Relaxed point defects in Cu6TiMoSe8 (P-42m)

Each is one defect in a periodic cell, named by the atoms that it adds and removes. Nearby atoms may have rearranged, and its site needn't be the most stable one. Unless it was free, the lattice is the bulk crystal's, which may come from another functional.

Ti in place of one Se atom (Cu24Mo4Se31Ti5, charge +4, atomic moments summing to 1.5 μB), relaxed in r2SCAN:
64
Lattice="-11.2106 0 0 0 -11.2106 0 -5.6053 -5.6053 11.1672" pbc="T T T"
Ti -5.557 -5.507 0.041
Cu -2.762 -5.703 0.131
Cu -5.776 -2.716 0.125
Se -7.037 -9.802 1.328
Se -9.852 -7.015 1.295
Se -9.845 -1.391 1.343
Se -1.44 -9.806 1.368
Se -4.266 -6.986 1.42
Se -7.045 -4.226 1.427
Se -1.408 -4.16 1.477
Se -4.206 -1.384 1.462
Cu -11.24 -11.206 2.746
Cu -5.758 -11.151 2.803
Cu -11.156 -5.729 2.801
Cu -5.639 -5.589 2.813
Se -12.586 -12.628 4.132
Se -9.816 -9.849 4.131
Se -7.003 -12.65 4.189
Se -4.241 -9.877 4.159
Se -12.585 -7.048 4.183
Se -6.985 -7.033 4.166
Se -9.828 -4.281 4.162
Se -4.215 -4.265 4.209
Cu -2.811 -11.287 5.532
Mo -11.203 -11.235 5.509
Cu -8.417 -11.24 5.541
Cu -11.221 -2.848 5.535
Mo -5.611 -11.26 5.562
Cu -5.592 -8.451 5.554
Cu -11.174 -8.449 5.561
Cu -13.999 -5.657 5.581
Cu -8.401 -5.657 5.557
Mo -5.61 -5.658 5.571
Mo -11.214 -5.644 5.568
Cu -5.585 -2.845 5.589
Se -9.846 -12.64 6.932
Se -12.62 -9.866 6.906
Se -6.997 -9.856 6.92
Se -4.228 -12.618 6.977
Se -9.817 -7.022 6.955
Se -4.218 -7.036 6.964
Se -12.585 -4.26 6.958
Se -6.993 -4.266 6.951
Cu -11.508 -11.509 8.144
Cu -5.606 -11.195 8.334
Cu -11.177 -5.629 8.345
Cu -5.556 -5.598 8.316
Se -9.827 -15.387 9.738
Se -7.081 -12.552 9.727
Se -15.432 -9.779 9.734
Se -7.141 -7.089 9.711
Se -12.612 -7.026 9.733
Se -15.481 -15.43 9.753
Se -12.587 -12.546 9.866
Cu -8.454 -16.803 11.145
Cu -5.701 -14 11.106
Ti -5.62 -11.184 11.094
Ti -8.622 -8.583 11.098
Cu -5.648 -8.4 11.14
Cu -14.04 -5.622 11.116
Ti -11.234 -5.573 11.096
Cu -11.193 -13.991 11.166
Cu -14.046 -11.156 11.155
Ti -5.653 -5.603 11.16

Ti in place of one Se atom (Cu24Mo4Se31Ti5, charge +3, atomic moments summing to 0.9 μB), loosely relaxed in r2SCAN:
64
Lattice="-11.2106 0 0 0 -11.2106 0 -5.6053 -5.6053 11.1672" pbc="T T T"
Ti -0.056 -11.208 0.024
Ti -5.634 -5.582 0.049
Ti -0.051 -5.543 0.005
Cu -2.809 -11.19 0.098
Cu -2.848 -5.577 0.085
Cu -11.23 -2.762 0.117
Cu -5.629 -2.801 0.088
Se -7.039 -9.768 1.405
Ti -9.594 -9.56 1.421
Se -9.813 -7.016 1.386
Se -4.238 -7.012 1.436
Se -1.302 -9.745 1.541
Se -7.055 -4.189 1.456
Se -1.406 -4.194 1.478
Se -4.233 -1.368 1.454
Se -9.764 -1.225 1.524
Cu -5.642 -11.215 2.832
Cu -11.234 -5.606 2.83
Cu -5.609 -5.569 2.823
Cu -11.114 -11.075 3.013
Se -12.566 -12.627 4.216
Se -6.999 -12.607 4.226
Se -4.226 -9.831 4.201
Se -12.547 -7.048 4.223
Se -6.929 -6.984 4.219
Se -9.775 -4.271 4.202
Se -4.187 -4.232 4.228
Cu -5.574 -14.018 5.62
Cu -8.426 -11.238 5.575
Mo -5.621 -11.197 5.601
Cu -2.823 -11.23 5.586
Cu -11.172 -8.471 5.585
Cu -5.573 -8.409 5.618
Mo -11.149 -5.662 5.595
Cu -13.968 -5.644 5.606
Cu -8.358 -5.648 5.614
Mo -5.561 -5.608 5.624
Cu -11.152 -2.873 5.596
Mo -11.271 -11.325 5.688
Se -7.042 -9.813 6.942
Se -9.803 -12.595 7.002
Se -4.242 -12.555 7.017
Se -12.551 -9.858 6.978
Se -9.775 -7.076 6.971
Se -4.192 -7 7.03
Se -12.518 -4.279 6.99
Se -6.96 -4.239 7.012
Cu -5.625 -11.146 8.384
Cu -5.624 -5.661 8.412
Cu -11.114 -5.637 8.381
Cu -11.144 -11.19 8.457
Se -9.774 -15.412 9.82
Se -12.632 -12.57 9.766
Se -7.084 -12.51 9.762
Se -9.81 -9.766 9.847
Se -15.464 -9.734 9.82
Se -12.544 -7.035 9.755
Se -15.419 -15.347 9.856
Se -7.029 -7.002 9.857
Cu -11.218 -13.966 11.125
Cu -5.775 -13.928 11.099
Cu -14.028 -11.155 11.14
Cu -13.97 -5.688 11.066
Ti -11.18 -5.608 11.162

Ti in place of one Cu atom (Cu23Mo4Se32Ti5, charge +3), loosely relaxed in r2SCAN:
64
Lattice="-11.2106 0 0 0 -11.2106 0 -5.6053 -5.6053 11.1672" pbc="T T T"
Ti -8.431 -11.169 0.031
Cu -8.441 -5.567 0.004
Cu -0.074 -8.395 0.085
Cu -5.627 -2.757 0.086
Se -6.968 -9.789 1.402
Se -1.503 -9.77 1.445
Se -9.839 -6.979 1.402
Se -4.241 -6.996 1.362
Se -7.04 -4.18 1.431
Se -1.421 -4.157 1.392
Se -9.888 -1.374 1.358
Se -4.15 -1.402 1.414
Cu -5.582 -11.267 2.795
Cu -11.251 -11.114 2.795
Cu -11.242 -5.571 2.787
Cu -5.625 -5.602 2.788
Se -12.552 -12.606 4.181
Se -6.955 -12.643 4.193
Se -4.201 -9.868 4.189
Se -9.794 -9.828 4.201
Se -12.563 -6.999 4.189
Se -6.958 -7.014 4.197
Se -9.801 -4.26 4.19
Se -4.197 -4.27 4.184
Cu -13.979 -11.252 5.579
Cu -8.373 -11.25 5.578
Mo -11.179 -11.223 5.581
Mo -5.582 -11.244 5.587
Cu -11.18 -8.422 5.588
Cu -5.576 -8.448 5.582
Cu -13.983 -5.643 5.589
Mo -11.191 -5.622 5.585
Cu -8.378 -5.644 5.592
Mo -5.574 -5.636 5.584
Cu -11.16 -2.819 5.574
Cu -5.558 -2.841 5.584
Se -9.813 -12.589 6.991
Se -4.197 -12.614 6.982
Se -6.957 -9.872 6.975
Se -12.571 -9.846 6.957
Se -9.818 -6.994 6.999
Se -4.201 -7.031 6.982
Se -6.954 -4.252 6.971
Se -12.571 -4.218 6.957
Cu -5.582 -11.251 8.381
Cu -11.185 -11.189 8.378
Cu -5.61 -5.682 8.373
Cu -11.171 -5.549 8.373
Se -9.765 -15.364 9.731
Se -12.644 -12.567 9.744
Se -15.438 -9.786 9.748
Se -7.109 -6.996 9.725
Se -15.47 -15.402 9.79
Se -7.026 -12.604 9.781
Se -9.852 -9.745 9.786
Se -12.622 -6.95 9.793
Cu -11.223 -13.985 11.073
Cu -5.675 -8.38 11.069
Ti -11.044 -16.784 11.165
Cu -8.439 -16.779 11.165
Ti -5.833 -16.787 11.159
Ti -11.253 -11.172 11.164
Cu -8.44 -11.168 11.164
Ti -5.63 -11.181 11.165

Ti in place of one Cu atom (Cu23Mo4Se32Ti5, charge +2, atomic moments summing to 0.8 μB), relaxed in r2SCAN:
64
Lattice="-11.2106 0 0 0 -11.2106 0 -5.6053 -5.6053 11.1672" pbc="T T T"
Ti -8.431 -11.169 0.024
Cu -2.833 -11.173 0.001
Cu -8.442 -5.567 0.003
Cu -5.647 -2.774 0.047
Cu -0.06 -8.378 0.054
Se -1.468 -9.777 1.427
Se -6.978 -9.746 1.441
Se -9.839 -6.978 1.401
Se -4.236 -6.982 1.373
Se -7.045 -4.176 1.428
Se -1.429 -4.165 1.4
Se -9.873 -1.412 1.406
Se -4.192 -1.393 1.39
Cu -5.602 -11.256 2.795
Cu -11.249 -11.142 2.799
Cu -11.243 -5.573 2.787
Cu -5.628 -5.589 2.787
Se -12.559 -12.612 4.186
Se -6.958 -12.642 4.194
Se -4.202 -9.874 4.183
Se -9.795 -9.838 4.194
Se -12.561 -7.005 4.189
Se -6.951 -7.013 4.192
Se -9.802 -4.26 4.186
Se -4.194 -4.265 4.184
Cu -13.979 -11.249 5.583
Mo -11.179 -11.228 5.581
Cu -8.374 -11.249 5.581
Mo -5.582 -11.245 5.587
Cu -11.172 -8.426 5.587
Cu -5.568 -8.448 5.581
Cu -13.983 -5.644 5.588
Mo -11.189 -5.622 5.585
Cu -8.376 -5.645 5.587
Mo -5.573 -5.634 5.585
Cu -11.16 -2.822 5.574
Cu -5.558 -2.84 5.585
Se -9.808 -12.597 6.993
Se -4.197 -12.614 6.986
Se -6.955 -9.867 6.976
Se -12.565 -9.849 6.963
Se -9.814 -6.991 6.999
Se -4.201 -7.026 6.986
Se -6.959 -4.252 6.969
Se -12.572 -4.219 6.957
Cu -11.185 -11.205 8.381
Cu -5.579 -11.245 8.382
Cu -5.611 -5.672 8.37
Cu -11.171 -5.549 8.369
Se -15.477 -15.368 9.745
Se -12.616 -6.981 9.741
Se -9.789 -15.367 9.753
Se -12.647 -12.571 9.75
Se -7.032 -12.594 9.772
Se -15.438 -9.782 9.753
Se -9.848 -9.755 9.774
Se -7.078 -6.989 9.754
Cu -11.225 -13.968 11.103
Cu -5.661 -8.392 11.107
Ti -11.124 -16.778 11.162
Ti -5.751 -16.788 11.166
Ti -11.252 -11.17 11.165
Cu -8.442 -11.168 11.163
Ti -5.634 -11.181 11.165

Mo in place of one Se atom (Cu24Mo5Se31Ti4, charge +2), loosely relaxed in r2SCAN:
64
Lattice="-11.2106 0 0 0 -11.2106 0 -5.6053 -5.6053 11.1672" pbc="T T T"
Ti -11.126 -11.104 0.044
Cu -2.716 -11.136 0.042
Cu -11.08 -8.32 0.042
Ti -5.533 -11.124 0.079
Ti -11.192 -5.527 0.056
Cu -8.371 -11.109 0.209
Cu -11.269 -2.682 0.203
Se -4.181 -6.957 1.386
Se -9.705 -6.914 1.419
Se -6.929 -4.117 1.401
Se -6.916 -9.703 1.495
Se -1.426 -4.176 1.475
Se -4.072 -1.356 1.469
Se -1.21 -9.643 1.679
Se -9.815 -1.255 1.693
Cu -1.598 -11.99 2.177
Cu -5.511 -11.164 2.825
Cu -11.16 -5.56 2.809
Cu -5.56 -5.559 2.793
Mo -10.539 -10.544 3.146
Se -6.925 -12.585 4.136
Se -12.53 -6.983 4.158
Se -6.914 -6.97 4.196
Se -9.737 -4.276 4.23
Se -4.186 -4.221 4.238
Se -12.898 -12.99 4.295
Se -4.188 -9.806 4.261
Mo -11.294 -11.356 5.178
Cu -8.43 -11.23 5.394
Cu -11.239 -8.404 5.539
Cu -5.585 -13.999 5.623
Cu -2.844 -11.322 5.587
Mo -5.625 -11.186 5.592
Cu -5.594 -8.394 5.635
Mo -11.138 -5.654 5.598
Cu -8.34 -5.675 5.643
Cu -13.959 -5.636 5.606
Mo -5.558 -5.603 5.624
Cu -11.164 -2.9 5.582
Se -9.804 -12.562 6.776
Se -12.521 -9.91 6.77
Se -7.098 -9.824 6.898
Se -9.796 -7.098 6.972
Se -4.175 -6.989 7.018
Se -12.501 -4.299 7.023
Se -6.947 -4.228 7.013
Se -4.295 -12.532 7.065
Cu -11.136 -11.206 8.268
Cu -5.667 -11.084 8.411
Cu -11.122 -5.675 8.433
Cu -5.486 -5.54 8.413
Se -12.589 -12.53 9.729
Se -9.764 -9.785 9.697
Se -15.315 -15.365 9.842
Se -9.74 -15.39 9.809
Se -6.951 -12.577 9.838
Se -15.473 -9.668 9.849
Se -6.901 -6.9 9.843
Se -12.577 -6.926 9.927
Cu -11.183 -13.934 11.126
Ti -11.175 -11.152 11.138
Cu -13.962 -11.085 11.14
Cu -11.079 -8.369 11.148
Cu -8.4 -11.166 11.157

Mo in place of one Se atom (Cu24Mo5Se31Ti4, charge +4), loosely relaxed in r2SCAN:
64
Lattice="-11.2106 0 0 0 -11.2106 0 -5.6053 -5.6053 11.1672" pbc="T T T"
Ti -0.044 -5.548 0.005
Ti -0.065 -0.013 0.007
Cu -2.81 -11.216 0.073
Ti -5.639 -5.589 0.072
Cu -2.849 -5.585 0.105
Cu -5.628 -2.809 0.106
Cu -0.049 -2.772 0.091
Mo -9.665 -9.603 1.304
Se -7.104 -9.758 1.363
Se -9.788 -7.069 1.357
Se -4.241 -7.021 1.454
Se -7.062 -4.189 1.471
Se -1.39 -4.213 1.485
Se -4.245 -1.356 1.46
Se -9.749 -1.194 1.537
Se -1.263 -9.739 1.557
Cu -5.674 -11.207 2.826
Cu -11.223 -5.644 2.826
Cu -5.603 -5.56 2.837
Cu -11.038 -11.009 3.056
Se -12.527 -12.586 4.186
Se -7.019 -12.596 4.231
Se -4.246 -9.816 4.186
Se -12.542 -7.065 4.233
Se -6.929 -6.976 4.226
Se -9.765 -4.288 4.183
Se -4.178 -4.221 4.232
Cu -5.573 -14.005 5.616
Cu -8.442 -11.218 5.579
Mo -5.627 -11.187 5.596
Cu -2.818 -11.206 5.553
Cu -11.165 -8.474 5.606
Cu -5.582 -8.4 5.625
Mo -11.142 -5.665 5.59
Cu -13.963 -5.642 5.605
Cu -8.353 -5.644 5.622
Mo -5.556 -5.596 5.625
Cu -11.134 -2.871 5.563
Mo -11.262 -11.322 5.711
Se -9.799 -12.605 7.009
Se -4.225 -12.542 6.993
Se -12.556 -9.858 6.99
Se -7.04 -9.811 6.952
Se -9.773 -7.066 6.982
Se -4.192 -6.993 7.032
Se -12.509 -4.263 6.968
Se -6.958 -4.223 7.01
Cu -5.606 -11.15 8.378
Cu -5.655 -5.676 8.397
Cu -11.128 -5.626 8.376
Cu -11.133 -11.189 8.469
Se -12.534 -7.062 9.743
Se -9.779 -15.417 9.825
Se -12.629 -12.573 9.774
Se -7.093 -12.501 9.755
Se -15.463 -9.742 9.826
Se -7.049 -7.022 9.83
Se -15.386 -15.313 9.882
Se -9.811 -9.773 9.869
Cu -13.974 -5.749 11.02
Cu -11.222 -13.965 11.13
Cu -5.823 -13.929 11.069
Cu -14.016 -11.158 11.143
Ti -11.182 -5.612 11.157

Mo in place of one Se atom (Cu24Mo5Se31Ti4, charge +6), relaxed in r2SCAN:
64
Lattice="-11.2106 0 0 0 -11.2106 0 -5.6053 -5.6053 11.1672" pbc="T T T"
Ti -5.542 -5.491 0.034
Cu -5.651 -2.747 0.108
Cu -2.745 -5.686 0.153
Mo -2.938 -2.858 0.168
Se -7.039 -9.798 1.298
Se -1.456 -9.83 1.34
Se -9.845 -6.996 1.278
Se -9.881 -1.425 1.311
Se -4.268 -6.981 1.414
Se -7.025 -4.208 1.416
Se -1.423 -4.135 1.513
Se -4.17 -1.361 1.549
Cu -11.26 -11.232 2.732
Cu -5.792 -11.093 2.829
Cu -11.134 -5.736 2.808
Cu -5.642 -5.587 2.807
Se -12.598 -12.645 4.143
Se -9.827 -9.866 4.104
Se -7.001 -12.653 4.18
Se -4.241 -9.857 4.172
Se -12.605 -7.036 4.166
Se -6.997 -7.029 4.158
Se -9.819 -4.277 4.169
Se -4.215 -4.265 4.207
Cu -2.812 -11.285 5.534
Mo -11.207 -11.242 5.498
Cu -8.423 -11.238 5.525
Cu -11.191 -8.457 5.515
Cu -11.223 -2.853 5.547
Mo -5.613 -11.261 5.564
Cu -5.619 -8.448 5.552
Cu -14.004 -5.656 5.58
Cu -8.404 -5.663 5.561
Mo -5.615 -5.661 5.561
Mo -11.221 -5.647 5.561
Cu -5.582 -2.846 5.582
Se -9.843 -12.636 6.922
Se -12.615 -9.865 6.891
Se -7.014 -9.861 6.916
Se -9.833 -7.046 6.927
Se -6.991 -4.259 6.95
Se -4.225 -12.623 6.972
Se -4.217 -7.041 6.956
Se -12.586 -4.27 6.962
Cu -11.504 -11.507 8.135
Cu -5.407 -5.451 8.249
Cu -5.624 -11.208 8.313
Cu -11.194 -5.676 8.33
Se -9.837 -15.412 9.728
Se -7.102 -12.544 9.745
Se -15.443 -9.788 9.715
Se -7.246 -7.177 9.718
Se -15.453 -15.404 9.831
Se -12.587 -7.074 9.781
Se -12.577 -12.531 9.866
Cu -5.722 -13.987 11.133
Ti -5.605 -11.196 11.068
Cu -5.69 -8.426 11.089
Cu -14.043 -5.656 11.142
Ti -11.243 -5.569 11.088
Cu -8.471 -5.622 11.121
Ti -5.671 -5.622 11.142
Cu -11.18 -13.987 11.152
Cu -14.031 -11.129 11.151

Mo in place of one Se atom (Cu24Mo5Se31Ti4, charge -2), relaxed in r2SCAN:
64
Lattice="-11.2106 0 0 0 -11.2106 0 -5.6053 -5.6053 11.1672" pbc="T T T"
Ti -5.652 -11.161 0.028
Cu -2.847 -11.156 0.021
Ti -0.013 -5.493 0.023
Cu -5.643 -2.759 0.003
Cu -8.45 -11.08 0.118
Ti -0.048 -11.038 0.051
Cu -11.25 -2.681 0.136
Se -1.531 -9.613 1.344
Se -9.804 -6.929 1.373
Se -4.209 -6.945 1.35
Se -7.018 -4.174 1.412
Se -4.25 -1.353 1.408
Se -6.982 -9.701 1.465
Se -1.425 -4.143 1.457
Se -9.903 -1.122 1.654
Cu -12.02 -11.378 2.713
Cu -5.583 -11.13 2.84
Cu -11.217 -5.574 2.791
Cu -5.605 -5.58 2.777
Mo -9.794 -10.524 3.684
Se -12.491 -7.091 4.12
Se -7.002 -12.476 4.229
Se -6.918 -7.025 4.184
Se -9.786 -4.295 4.231
Se -4.193 -4.243 4.208
Se -12.78 -12.916 4.306
Se -4.098 -9.873 4.255
Cu -10.978 -8.647 5.179
Mo -11.079 -11.343 5.356
Cu -13.957 -5.704 5.535
Cu -5.565 -14.008 5.602
Mo -5.502 -11.228 5.645
Cu -5.504 -8.425 5.578
Mo -11.185 -5.71 5.574
Cu -8.369 -5.71 5.603
Mo -5.567 -5.627 5.595
Cu -11.175 -2.923 5.646
Cu -13.913 -11.315 5.674
Cu -8.405 -11.217 5.668
Se -12.457 -9.823 6.815
Se -6.993 -9.789 6.902
Se -9.807 -7.193 6.855
Se -9.783 -12.751 7.008
Se -4.18 -6.994 7.006
Se -12.552 -4.358 6.996
Se -6.978 -4.242 6.956
Se -4.199 -12.591 7.104
Cu -11.135 -11.214 8.277
Cu -5.583 -11.075 8.399
Cu -11.183 -5.773 8.367
Cu -5.557 -5.567 8.4
Se -9.863 -15.442 9.733
Se -12.617 -12.54 9.725
Se -9.841 -9.736 9.734
Se -15.419 -15.332 9.804
Se -7.012 -12.474 9.765
Se -15.438 -9.649 9.835
Se -6.969 -6.914 9.839
Se -12.707 -6.955 9.859
Cu -11.223 -13.953 11.112
Cu -5.617 -13.878 11.128
Cu -14.023 -11.141 11.122
Ti -11.229 -11.149 11.124
Cu -8.434 -11.085 11.159

Mo in place of one Se atom (Cu24Mo5Se31Ti4, charge +1, atomic moments summing to 0.9 μB), loosely relaxed in r2SCAN:
64
Lattice="-11.2106 0 0 0 -11.2106 0 -5.6053 -5.6053 11.1672" pbc="T T T"
Ti -11.142 -11.108 0.036
Ti -5.561 -11.126 0.071
Cu -2.718 -11.122 0.068
Ti -11.205 -5.525 0.055
Cu -8.384 -11.106 0.206
Cu -11.282 -2.675 0.224
Se -9.72 -6.907 1.419
Se -4.195 -6.948 1.375
Se -6.943 -4.124 1.399
Se -4.112 -1.341 1.443
Se -6.933 -9.7 1.502
Se -1.439 -4.193 1.477
Se -1.174 -9.656 1.633
Se -9.841 -1.227 1.697
Cu -1.561 -11.982 2.184
Cu -5.531 -11.16 2.825
Cu -11.167 -5.556 2.817
Cu -5.579 -5.557 2.789
Mo -10.431 -10.409 3.206
Se -6.921 -12.591 4.144
Se -12.521 -6.99 4.169
Se -6.912 -6.977 4.196
Se -9.734 -4.284 4.238
Se -4.184 -4.234 4.238
Se -12.866 -12.991 4.294
Se -4.179 -9.821 4.254
Mo -11.253 -11.352 5.181
Cu -8.433 -11.227 5.381
Cu -11.223 -8.419 5.54
Cu -5.571 -14.007 5.627
Cu -2.825 -11.33 5.583
Mo -5.617 -11.193 5.595
Cu -5.581 -8.405 5.625
Mo -11.131 -5.663 5.608
Cu -8.333 -5.682 5.647
Cu -13.951 -5.642 5.616
Mo -5.553 -5.613 5.622
Cu -11.153 -2.909 5.599
Se -9.789 -12.58 6.799
Se -12.515 -9.923 6.772
Se -7.096 -9.822 6.885
Se -9.784 -7.107 6.981
Se -4.173 -7.002 7.019
Se -12.493 -4.311 7.033
Se -6.939 -4.236 7.013
Se -4.286 -12.53 7.073
Cu -11.138 -11.221 8.272
Cu -5.659 -11.077 8.412
Cu -11.116 -5.685 8.441
Cu -5.495 -5.563 8.416
Se -12.602 -12.533 9.728
Se -9.782 -9.776 9.695
Se -15.32 -15.375 9.824
Se -9.746 -15.387 9.817
Se -6.962 -12.568 9.815
Se -6.927 -6.903 9.849
Se -15.475 -9.653 9.857
Se -12.608 -6.925 9.913
Cu -11.2 -13.941 11.131
Cu -8.408 -11.157 11.143
Cu -13.982 -11.095 11.131
Ti -11.189 -11.147 11.128
Cu -11.119 -8.362 11.145
Cu -16.66 -13.895 11.154

Mo in place of one Se atom (Cu24Mo5Se31Ti4, charge +3, atomic moments summing to 0.9 μB), loosely relaxed in r2SCAN:
64
Lattice="-11.2106 0 0 0 -11.2106 0 -5.6053 -5.6053 11.1672" pbc="T T T"
Ti -0.058 -11.212 0.01
Ti -0.047 -5.553 0
Cu -2.806 -11.211 0.059
Ti -5.635 -5.585 0.061
Cu -2.849 -5.556 0.114
Cu -5.607 -2.804 0.106
Cu -0.044 -2.767 0.073
Mo -9.653 -9.598 1.343
Se -7.074 -9.773 1.392
Se -9.803 -7.046 1.376
Se -4.239 -7.017 1.446
Se -1.292 -9.738 1.543
Se -7.056 -4.186 1.462
Se -1.383 -4.197 1.49
Se -4.231 -1.35 1.462
Se -9.771 -1.219 1.541
Cu -5.659 -11.208 2.825
Cu -11.22 -5.63 2.826
Cu -5.608 -5.566 2.829
Cu -11.091 -11.034 3.021
Se -12.534 -12.591 4.189
Se -7.011 -12.595 4.233
Se -4.232 -9.827 4.193
Se -12.538 -7.06 4.233
Se -6.929 -6.982 4.222
Se -9.772 -4.275 4.192
Se -4.182 -4.228 4.229
Cu -5.573 -14.012 5.617
Cu -8.436 -11.212 5.576
Mo -5.621 -11.192 5.6
Cu -2.816 -11.223 5.569
Cu -11.163 -8.473 5.605
Cu -5.572 -8.406 5.619
Mo -11.142 -5.662 5.592
Cu -13.964 -5.645 5.605
Cu -8.354 -5.642 5.613
Mo -5.557 -5.603 5.624
Cu -11.149 -2.867 5.58
Mo -11.259 -11.317 5.705
Se -7.035 -9.808 6.946
Se -9.797 -12.599 7.007
Se -4.231 -12.552 7.005
Se -12.555 -9.859 6.99
Se -9.766 -7.068 6.974
Se -4.191 -6.996 7.032
Se -12.512 -4.274 6.981
Se -6.958 -4.23 7.011
Cu -5.615 -11.148 8.378
Cu -5.645 -5.671 8.401
Cu -11.108 -5.634 8.377
Cu -11.134 -11.189 8.465
Se -12.515 -7.063 9.745
Se -9.778 -15.408 9.819
Se -12.626 -12.57 9.772
Se -7.114 -12.474 9.75
Se -15.459 -9.746 9.817
Se -7.049 -7.02 9.819
Se -15.399 -15.331 9.879
Se -9.808 -9.768 9.86
Cu -13.971 -5.783 11.044
Cu -11.225 -13.967 11.132
Cu -5.854 -13.916 11.065
Cu -14.021 -11.16 11.142
Ti -11.186 -5.604 11.155

Mo in place of one Se atom (Cu24Mo5Se31Ti4, charge +5, atomic moments summing to 1 μB), loosely relaxed in r2SCAN:
64
Lattice="-11.2106 0 0 0 -11.2106 0 -5.6053 -5.6053 11.1672" pbc="T T T"
Mo -2.963 -2.904 0.043
Ti -5.572 -5.507 0.066
Cu -5.672 -2.791 0.09
Cu -2.769 -5.732 0.163
Se -7.04 -9.805 1.296
Se -9.857 -6.999 1.269
Se -9.872 -1.421 1.324
Se -1.453 -9.822 1.356
Se -4.284 -7.001 1.444
Se -7.054 -4.214 1.443
Se -1.411 -4.154 1.483
Se -4.191 -1.359 1.501
Cu -11.255 -11.226 2.734
Cu -5.795 -11.084 2.836
Cu -11.12 -5.745 2.819
Cu -5.654 -5.588 2.823
Se -12.592 -12.641 4.137
Se -9.824 -9.861 4.109
Se -6.998 -12.645 4.184
Se -4.238 -9.858 4.17
Se -12.594 -7.039 4.17
Se -6.996 -7.032 4.176
Se -9.815 -4.278 4.171
Se -4.216 -4.265 4.207
Cu -2.81 -11.288 5.529
Mo -11.204 -11.24 5.496
Cu -8.42 -11.232 5.529
Cu -11.179 -8.454 5.527
Cu -11.223 -2.853 5.543
Mo -5.609 -11.255 5.565
Cu -5.602 -8.446 5.559
Cu -13.999 -5.655 5.578
Cu -8.401 -5.659 5.571
Mo -5.612 -5.657 5.569
Mo -11.216 -5.645 5.568
Cu -5.58 -2.843 5.583
Se -9.844 -12.635 6.92
Se -12.614 -9.867 6.888
Se -7.007 -9.855 6.917
Se -9.828 -7.039 6.944
Se -4.224 -12.619 6.973
Se -4.21 -7.032 6.963
Se -12.587 -4.266 6.964
Se -6.987 -4.251 6.953
Cu -11.498 -11.502 8.132
Cu -5.625 -11.206 8.316
Cu -11.198 -5.665 8.34
Cu -5.424 -5.464 8.262
Se -9.838 -15.411 9.733
Se -7.107 -12.543 9.73
Se -15.45 -9.784 9.718
Se -7.167 -7.106 9.705
Se -15.452 -15.399 9.818
Se -12.588 -7.076 9.768
Se -12.584 -12.529 9.854
Cu -11.189 -13.988 11.146
Cu -5.728 -13.991 11.126
Ti -5.629 -11.188 11.073
Cu -14.041 -11.131 11.145
Cu -5.677 -8.413 11.098
Cu -14.045 -5.656 11.136
Ti -11.238 -5.59 11.094
Cu -8.458 -5.609 11.126
Ti -5.658 -5.606 11.151

Mo in place of one Se atom (Cu24Mo5Se31Ti4, charge -1, atomic moments summing to 2.4 μB), loosely relaxed in r2SCAN:
64
Lattice="-11.2106 0 0 0 -11.2106 0 -5.6053 -5.6053 11.1672" pbc="T T T"
Ti -11.113 -11.084 0.02
Cu -8.34 -11.091 0.02
Cu -2.799 -5.521 0.008
Cu -5.556 -2.772 0.009
Ti -5.544 -11.176 0.051
Ti -11.206 -5.517 0.051
Cu -2.683 -11.19 0.212
Cu -11.259 -2.656 0.224
Se -6.934 -9.739 1.441
Se -4.177 -6.952 1.388
Se -9.747 -6.914 1.411
Se -6.977 -4.166 1.397
Se -1.419 -4.166 1.487
Se -4.168 -1.392 1.464
Se -1.181 -9.695 1.586
Se -9.764 -1.182 1.59
Cu -12.276 -12.117 2.219
Cu -5.567 -11.184 2.826
Cu -11.179 -5.571 2.821
Cu -5.566 -5.565 2.789
Mo -10.364 -10.362 3.365
Se -6.993 -12.563 4.167
Se -12.531 -7.021 4.156
Se -6.931 -6.973 4.182
Se -4.189 -4.212 4.234
Se -12.847 -12.881 4.343
Se -4.202 -9.838 4.261
Se -9.796 -4.249 4.254
Cu -8.533 -11.118 5.308
Cu -11.114 -8.552 5.325
Mo -11.252 -11.279 5.362
Cu -5.604 -13.995 5.625
Mo -5.647 -11.204 5.604
Cu -5.598 -8.401 5.622
Mo -11.18 -5.676 5.604
Cu -8.375 -5.664 5.614
Cu -13.971 -5.645 5.602
Mo -5.575 -5.601 5.608
Cu -14.048 -11.263 5.677
Cu -11.201 -2.875 5.665
Se -9.792 -12.58 6.867
Se -12.551 -9.834 6.871
Se -7.123 -9.807 6.865
Se -9.799 -7.143 6.895
Se -4.201 -6.989 7.008
Se -6.979 -4.235 6.993
Se -4.312 -12.536 7.083
Se -12.52 -4.326 7.058
Cu -11.143 -11.2 8.3
Cu -5.689 -11.063 8.4
Cu -11.066 -5.698 8.407
Cu -5.536 -5.548 8.402
Se -12.579 -12.565 9.746
Se -9.794 -9.768 9.737
Se -9.702 -15.441 9.839
Se -15.332 -15.331 9.755
Se -6.984 -12.542 9.823
Se -15.479 -9.667 9.835
Se -12.572 -6.956 9.833
Se -6.931 -6.895 9.855
Cu -11.16 -13.971 11.139
Cu -16.691 -13.904 11.143
Ti -11.192 -11.168 11.139
Cu -14.002 -11.133 11.106
